Relaxed surfaces of NiFe2O4 (Imma)

Miller indices refer to the conventional cell with roughly a = 5.9 Å, b = 5.9 Å, c = 8.3 Å. A slab's termination, or an adsorbate's site, needn't be the most stable one. Unless it was free, the lattice is the bulk crystal's, which may come from another functional.

A (100) slab with H added as an adsorbate (12 Fe, 1 H, 6 Ni and 24 O atoms, net moment 11 μB), relaxed in r2SCAN+U with the first 11 atoms held:
43
Lattice="5.9035 0 0 0 8.333 0 0 0 23.1417" pbc="T T F"
O 4.422 8.111 5.871
O 4.421 4.486 5.956
Fe 4.419 6.33 6.019
Fe 4.422 1.028 7.26
O 0.012 2.126 7.423
O 2.927 2.124 7.423
Ni 3.052 4.09 7.384
Ni 5.794 4.091 7.381
O 2.985 6.199 7.386
O 5.858 6.198 7.382
Fe 1.469 7.193 7.632
Fe 1.47 2.096 8.694
O 1.471 4.116 8.681
O 4.424 4.291 8.844
O 1.472 0.103 8.928
Fe 4.422 6.273 8.922
O 4.423 8.234 8.876
Ni 2.972 0.062 10.323
Ni 5.875 0.063 10.324
O 0.114 2.09 10.321
O 2.833 2.089 10.322
Fe 4.425 3.082 10.312
Fe 1.471 5.112 10.282
O 2.992 6.282 10.337
O 5.853 6.282 10.336
O 1.472 0.103 11.732
O 4.422 4.287 11.798
Fe 4.422 6.288 11.832
O 4.423 8.241 11.776
Fe 1.471 2.086 11.931
O 1.472 4.125 11.889
Fe 1.47 7.113 12.957
O 0.023 2.172 13.222
O 2.916 2.17 13.225
Ni 3.018 4.106 13.183
Ni 5.828 4.108 13.181
O 2.982 6.141 13.269
O 5.864 6.141 13.27
Fe 4.422 1.059 13.362
O 4.423 4.423 14.715
Fe 4.422 6.479 14.724
O 4.421 8.274 14.816
H 4.431 3.753 15.403

A (100) slab with H added as an adsorbate (12 Fe, 1 H, 6 Ni and 24 O atoms, net moment 11 μB), relaxed in r2SCAN+U with the first 11 atoms held:
43
Lattice="5.9035 0 0 0 8.333 0 0 0 23.1417" pbc="T T F"
O 4.422 8.111 5.871
O 4.421 4.486 5.956
Fe 4.419 6.33 6.019
Fe 4.422 1.028 7.26
O 0.012 2.126 7.423
O 2.927 2.124 7.423
Ni 3.052 4.09 7.384
Ni 5.794 4.091 7.381
O 2.985 6.199 7.386
O 5.858 6.198 7.382
Fe 1.469 7.193 7.632
Fe 1.469 2.097 8.691
O 1.459 4.116 8.713
O 4.426 4.29 8.828
O 1.468 0.095 8.938
Fe 4.427 6.283 8.893
O 4.433 8.236 8.883
Ni 2.966 0.049 10.329
O 0.11 2.064 10.332
O 2.838 2.081 10.298
Fe 4.428 3.074 10.28
Fe 1.411 5.114 10.338
O 2.943 6.265 10.253
Ni 0.004 0.026 10.377
O 5.802 6.277 10.366
Fe 4.26 6.245 11.73
O 1.538 0.093 11.807
O 4.45 4.285 11.757
O 4.442 8.199 11.776
Fe 1.485 2.083 11.881
O 1.421 4.102 11.932
O 2.968 2.22 13.139
O 2.878 6.143 13.115
Ni 5.79 3.982 13.208
Ni 3.041 4.166 13.198
Fe 4.413 1.088 13.289
O 0.084 2.054 13.266
Fe 1.982 7.75 13.492
O 4.575 4.631 14.492
Fe 4.488 6.489 14.472
O 3.563 8.199 14.526
O 0.428 7.388 14.604
H 0.406 7.969 15.372

A (100) slab with H added as an adsorbate (12 Fe, 1 H, 6 Ni and 24 O atoms, net moment 13 μB), relaxed in r2SCAN+U with the first 11 atoms held:
43
Lattice="5.9035 0 0 0 8.333 0 0 0 23.1417" pbc="T T F"
O 4.422 8.111 5.871
O 4.421 4.486 5.956
Fe 4.419 6.33 6.019
Fe 4.422 1.028 7.26
O 0.012 2.126 7.423
O 2.927 2.124 7.423
Ni 3.052 4.09 7.384
Ni 5.794 4.091 7.381
O 2.985 6.199 7.386
O 5.858 6.198 7.382
Fe 1.469 7.193 7.632
Fe 1.472 2.049 8.629
O 1.469 4.072 8.652
Fe 4.424 6.316 8.799
O 4.428 4.339 8.887
O 4.423 8.249 8.924
O 1.463 0.154 8.996
Fe 1.461 5.052 10.196
Ni 2.96 0.111 10.325
Ni 5.876 0.127 10.344
Fe 4.442 3.149 10.341
O 0.117 2.158 10.427
O 2.856 2.156 10.362
O 0.008 6.306 10.439
O 2.917 6.298 10.443
Fe 4.415 6.293 11.749
O 1.47 0.173 11.778
Fe 1.55 2.155 11.846
O 4.4 8.282 11.797
O 4.435 4.288 11.862
O 1.461 4.219 11.968
Fe 1.47 6.778 12.353
O 2.857 2.193 13.291
Ni 3.062 4.154 13.311
Ni 5.797 4.208 13.315
O 2.997 6.223 13.261
O 5.838 6.25 13.257
Fe 4.269 0.985 13.408
O 0.016 2.16 13.42
H 0.561 1.906 14.177
Fe 4.412 6.402 14.609
O 4.445 4.547 14.748
O 4.377 8.187 14.837

A (100) slab with H added as an adsorbate (12 Fe, 1 H, 6 Ni and 24 O atoms, net moment 13 μB), relaxed in r2SCAN+U with the first 11 atoms held:
43
Lattice="5.9035 0 0 0 8.333 0 0 0 23.1417" pbc="T T F"
O 4.422 8.111 5.871
O 4.421 4.486 5.956
Fe 4.419 6.33 6.019
Fe 4.422 1.028 7.26
O 0.012 2.126 7.423
O 2.927 2.124 7.423
Ni 3.052 4.09 7.384
Ni 5.794 4.091 7.381
O 2.985 6.199 7.386
O 5.858 6.198 7.382
Fe 1.469 7.193 7.632
Fe 1.469 2.102 8.679
O 1.471 4.116 8.721
O 4.427 4.286 8.83
O 1.471 0.113 8.913
Fe 4.424 6.273 8.905
O 4.426 8.234 8.875
Ni 2.971 0.044 10.316
Ni 5.877 0.059 10.333
O 2.865 2.09 10.31
Fe 4.451 3.094 10.297
O 3.001 6.251 10.317
O 5.843 6.26 10.318
O 0.127 2.093 10.351
Fe 1.467 5.098 10.361
O 1.473 0.146 11.681
Fe 1.571 2.084 11.837
O 4.444 4.211 11.82
Fe 4.421 6.234 11.78
O 4.41 8.224 11.784
O 1.468 4.076 11.967
Fe 1.48 7.079 12.893
O 2.884 2.102 13.275
Ni 3.073 4.069 13.29
Ni 5.805 4.126 13.293
O 3.044 6.114 13.265
O 5.803 6.147 13.26
Fe 4.297 0.907 13.422
O 0.037 2.071 13.412
H 0.59 1.836 14.172
Fe 4.42 6.282 14.641
O 4.457 4.419 14.744
O 4.392 8.089 14.831

A (100) slab with H added as an adsorbate (12 Fe, 1 H, 6 Ni and 24 O atoms, net moment 11 μB), relaxed in r2SCAN+U with the first 11 atoms held:
43
Lattice="5.9035 0 0 0 8.333 0 0 0 23.1417" pbc="T T F"
O 4.422 8.111 5.871
O 4.421 4.486 5.956
Fe 4.419 6.33 6.019
Fe 4.422 1.028 7.26
O 0.012 2.126 7.423
O 2.927 2.124 7.423
Ni 3.052 4.09 7.384
Ni 5.794 4.091 7.381
O 2.985 6.199 7.386
O 5.858 6.198 7.382
Fe 1.469 7.193 7.632
Fe 1.47 2.098 8.69
O 1.471 4.114 8.687
O 4.423 4.296 8.84
O 1.472 0.107 8.921
Fe 4.422 6.271 8.932
O 4.423 8.23 8.876
Ni 2.973 0.066 10.313
Ni 5.874 0.068 10.313
O 0.114 2.099 10.318
O 2.834 2.097 10.318
Fe 4.425 3.093 10.31
Fe 1.471 5.079 10.307
O 2.985 6.273 10.346
O 5.862 6.274 10.345
O 1.473 0.125 11.692
O 4.425 4.268 11.801
Fe 4.425 6.248 11.847
O 4.423 8.229 11.768
Fe 1.472 2.107 11.92
O 1.472 4.132 11.945
Fe 1.472 7.047 12.815
O 0.021 2.121 13.216
O 2.921 2.123 13.214
Fe 4.423 1.068 13.276
Ni 3.055 4.092 13.269
Ni 5.794 4.09 13.271
O 3.002 6.19 13.267
O 5.85 6.184 13.268
O 4.424 4.344 14.691
Fe 4.425 6.202 14.779
O 4.422 8.188 14.878
H 4.484 0.344 15.702

A (100) slab with H added as an adsorbate (12 Fe, 1 H, 6 Ni and 24 O atoms, net moment 13 μB), relaxed in r2SCAN+U with the first 11 atoms held:
43
Lattice="5.9035 0 0 0 8.333 0 0 0 23.1417" pbc="T T F"
O 4.422 8.111 5.871
O 4.421 4.486 5.956
Fe 4.419 6.33 6.019
Fe 4.422 1.028 7.26
O 0.012 2.126 7.423
O 2.927 2.124 7.423
Ni 3.052 4.09 7.384
Ni 5.794 4.091 7.381
O 2.985 6.199 7.386
O 5.858 6.198 7.382
Fe 1.469 7.193 7.632
Fe 1.471 2.053 8.647
O 1.47 4.079 8.638
Fe 4.428 6.315 8.786
O 4.42 4.345 8.894
O 4.423 8.245 8.927
O 1.471 0.151 8.993
Fe 1.47 5.033 10.19
Ni 2.959 0.129 10.328
Ni 5.886 0.129 10.33
Fe 4.424 3.137 10.343
O 0.117 2.163 10.387
O 2.83 2.161 10.382
O 0.023 6.303 10.439
O 2.904 6.31 10.476
Fe 4.435 6.3 11.723
O 1.473 0.145 11.778
O 4.422 8.276 11.795
Fe 1.472 2.118 11.947
O 4.431 4.323 11.85
O 1.483 4.264 11.98
Fe 1.496 6.745 12.323
Fe 4.422 1.129 13.279
O 0.018 2.196 13.269
O 2.927 2.203 13.259
Ni 3.066 4.149 13.286
Ni 5.807 4.146 13.282
O 5.861 6.244 13.278
O 3.026 6.267 13.306
Fe 4.45 6.314 14.568
O 4.444 4.516 14.786
O 4.475 8.233 14.919
H 4.958 0.318 15.636

A (100) slab with H added as an adsorbate (12 Fe, 1 H, 6 Ni and 24 O atoms, net moment 11 μB), relaxed in r2SCAN+U with the first 11 atoms held:
43
Lattice="5.9035 0 0 0 8.333 0 0 0 23.1417" pbc="T T F"
O 4.422 8.111 5.871
O 4.421 4.486 5.956
Fe 4.419 6.33 6.019
Fe 4.422 1.028 7.26
O 0.012 2.126 7.423
O 2.927 2.124 7.423
Ni 3.052 4.09 7.384
Ni 5.794 4.091 7.381
O 2.985 6.199 7.386
O 5.858 6.198 7.382
Fe 1.469 7.193 7.632
O 1.47 4.084 8.607
Fe 1.47 2.079 8.675
O 1.472 0.121 8.919
O 4.423 4.317 8.869
O 4.423 8.244 8.894
Fe 4.423 6.288 8.99
Fe 1.471 5.016 10.194
Ni 2.967 0.113 10.319
Ni 5.88 0.113 10.32
O 0.131 2.141 10.337
O 2.818 2.141 10.337
Fe 4.426 3.108 10.34
O 0.064 6.303 10.332
O 2.877 6.304 10.334
O 1.473 0.119 11.732
Fe 4.423 6.313 11.739
O 4.427 4.301 11.824
O 4.423 8.301 11.753
O 1.474 4.23 11.928
Fe 1.474 2.082 11.962
Fe 1.474 6.742 12.371
O 0.018 2.21 13.237
O 2.929 2.208 13.238
Ni 3.036 4.138 13.217
Ni 5.818 4.14 13.218
Fe 4.426 1.088 13.329
O 0 6.173 13.335
O 2.948 6.171 13.336
Fe 4.426 6.534 14.491
O 4.428 4.508 14.782
O 4.426 8.263 14.796
H 4.429 3.906 15.531

A (100) slab with H added as an adsorbate (12 Fe, 1 H, 6 Ni and 24 O atoms, net moment 13 μB), relaxed in r2SCAN+U with the first 11 atoms held:
43
Lattice="5.9035 0 0 0 8.333 0 0 0 23.1417" pbc="T T F"
O 4.422 8.111 5.871
O 4.421 4.486 5.956
Fe 4.419 6.33 6.019
Fe 4.422 1.028 7.26
O 0.012 2.126 7.423
O 2.927 2.124 7.423
Ni 3.052 4.09 7.384
Ni 5.794 4.091 7.381
O 2.985 6.199 7.386
O 5.858 6.198 7.382
Fe 1.469 7.193 7.632
Fe 1.47 2.106 8.696
O 1.471 4.121 8.713
O 4.424 4.288 8.835
O 1.471 0.11 8.912
Fe 4.423 6.272 8.895
O 4.423 8.23 8.878
Ni 2.965 0.056 10.318
Ni 5.88 0.058 10.318
O 0.108 2.091 10.332
O 2.836 2.09 10.324
Fe 4.423 3.081 10.299
Fe 1.472 5.091 10.349
O 3.001 6.256 10.323
O 5.845 6.256 10.325
O 1.471 0.122 11.672
O 4.423 4.244 11.814
Fe 4.423 6.23 11.753
O 4.42 8.206 11.792
Fe 1.47 2.057 11.93
O 1.471 4.094 11.965
Fe 1.47 7.084 12.9
O 2.93 2.109 13.244
Fe 4.424 1.047 13.288
O 0.016 2.104 13.261
Ni 3.049 4.061 13.262
Ni 5.797 4.062 13.262
O 3.047 6.145 13.304
O 5.803 6.137 13.303
Fe 4.422 6.179 14.616
O 4.422 4.37 14.783
O 4.417 8.12 14.915
H 4.526 0.257 15.746

A (100) slab with H added as an adsorbate (12 Fe, 1 H, 6 Ni and 24 O atoms, net moment 13 μB), relaxed in r2SCAN+U with the first 11 atoms held:
43
Lattice="5.9035 0 0 0 8.333 0 0 0 23.1417" pbc="T T F"
O 4.422 8.111 5.871
O 4.421 4.486 5.956
Fe 4.419 6.33 6.019
Fe 4.422 1.028 7.26
O 0.012 2.126 7.423
O 2.927 2.124 7.423
Ni 3.052 4.09 7.384
Ni 5.794 4.091 7.381
O 2.985 6.199 7.386
O 5.858 6.198 7.382
Fe 1.469 7.193 7.632
Fe 1.47 2.102 8.699
O 1.471 4.121 8.702
O 4.424 4.288 8.838
O 1.472 0.106 8.918
Fe 4.422 6.274 8.894
O 4.423 8.232 8.878
Ni 2.968 0.06 10.326
Ni 5.878 0.061 10.327
O 0.111 2.09 10.326
O 2.835 2.089 10.327
Fe 4.425 3.075 10.299
Fe 1.471 5.103 10.323
O 3.002 6.262 10.324
O 5.843 6.262 10.324
O 1.472 0.116 11.689
O 4.424 4.254 11.809
Fe 4.423 6.252 11.754
O 4.423 8.214 11.8
Fe 1.471 2.044 11.943
O 1.471 4.1 11.926
Fe 1.47 7.069 12.914
Ni 3.029 4.07 13.204
Ni 5.818 4.071 13.206
O 0.011 2.141 13.257
O 2.929 2.14 13.258
O 3.045 6.101 13.318
O 5.8 6.101 13.321
Fe 4.422 1.03 13.364
Fe 4.421 6.434 14.608
O 4.422 4.415 14.822
O 4.422 8.182 14.833
H 4.42 3.77 15.533

A (100) slab (12 Fe, 6 Ni and 24 O atoms, net moment 12 μB), relaxed in r2SCAN+U with the first 11 atoms held:
42
Lattice="5.9035 0 0 0 8.333 0 0 0 23.1417" pbc="T T F"
O 4.422 8.111 5.871
O 4.421 4.486 5.956
Fe 4.419 6.33 6.019
Fe 4.422 1.028 7.26
O 0.012 2.126 7.423
O 2.927 2.124 7.423
Ni 3.052 4.09 7.384
Ni 5.794 4.091 7.381
O 2.985 6.199 7.386
O 5.858 6.198 7.382
Fe 1.469 7.193 7.632
Fe 1.47 2.102 8.698
O 1.471 4.12 8.695
O 4.423 4.288 8.842
O 1.473 0.104 8.925
Fe 4.423 6.27 8.897
O 4.424 8.231 8.875
Ni 2.973 0.065 10.322
Ni 5.875 0.067 10.322
O 0.118 2.093 10.319
O 2.831 2.092 10.323
Fe 4.426 3.082 10.321
Fe 1.471 5.086 10.322
O 2.989 6.271 10.322
O 5.858 6.272 10.322
O 1.473 0.102 11.718
Fe 4.423 6.267 11.746
O 4.425 4.285 11.8
O 4.424 8.229 11.769
Fe 1.473 2.099 11.943
O 1.472 4.118 11.947
Fe 1.47 7.191 13.014
O 0.015 2.123 13.216
O 2.929 2.122 13.219
Ni 3.053 4.088 13.257
Ni 5.795 4.088 13.26
O 2.988 6.199 13.259
O 5.859 6.198 13.263
Fe 4.425 1.026 13.382
Fe 4.421 6.328 14.624
O 4.423 4.484 14.683
O 4.424 8.109 14.769
